Trigonal HgGa4Bi4Se from first principles

HgGa4Bi4Se was derived from HgGa4As4Se (R3m; itself a constructed crystal) by replacing As by Bi.

Our DFT code relaxed the cell in r2SCAN, with our DFT code's soft PAW datasets, plane waves to 500 eV, Gaussian smearing of 0.02 eV. A copy was also relaxed with PBEsol (our DFT code).

Computing times, on virtual CPUs of a shared AMD EPYC server
Method | k-points | One run
r2SCAN (our DFT code) | 6×6×6 | 2.1 min on 1 CPU
PBEsol (our DFT code) | 6×6×6 | 74 s on 1 CPU
r2SCAN+rVV10 (our DFT code) | 6×6×6 | 80 s on 1 CPU
MS-B86bl (VASP) | 6×6×6 | not given
HSE06 (our DFT code) | 4×4×4 | 78 s on 4 CPUs
HSEsol+SOC (our DFT code) | 4×4×4 | 3.5 min on 16 CPUs
One run is the wall time to compute the 10-atom cell from scratch, at fixed geometry with those k-points, plus any analysis of its bands, orbitals and charges, which differs between methods.

For the thermal conductivity, force constants were fitted to randomly displaced supercells, with k-meshes of their own, for the phonons' Boltzmann equation with three-phonon, four-phonon and isotope scattering. The crystal is perfect, ordered and at its 0 K volume, and conduction and scattering by electrons are left out. With PBEsol, half of about 90 measured crystals came within a fifth and nine in ten within a factor of 1.7, not counting the softest and most anharmonic, for which no value is given. Heat that tunnels between modes is added, by Wigner's formula. Where a gap was too narrow for Born charges, long-range dipole forces are left out, which in tests changed a value by up to about 10%.

The crystal is trigonal (R3m). Its primitive cell in POSCAR format:
HgGa4Bi4Se
1.0
-4.4851 0 0
2.2426 -3.8842 0
2.2426 1.2947 18.1615
Ga Bi Se Hg
4 4 1 1
Direct
0.6044 0.8022 0.4067
0.2073 0.6037 0.811
0.804 0.402 0.206
0.4059 0.2029 0.6088
0.9067 0.9533 0.86
0.5038 0.7519 0.2557
0.1062 0.5531 0.6593
0.305 0.1525 0.4575
0.7148 0.3574 0.0722
0.0107 0.0053 0.016

At 0 K, r2SCAN finds no imaginary vibration at the zone centre.

Property | r2SCAN | PBEsol
Formation energy (eV/atom) | −0.083 | −0.008
Volume per atom (Å³) | 31.64 | 31.21
Mean lattice thermal conductivity at 300 K (W/(m K)) | n/a | 2.54
Bulk modulus (GPa) | n/a | 42

It has no band gap in r2SCAN.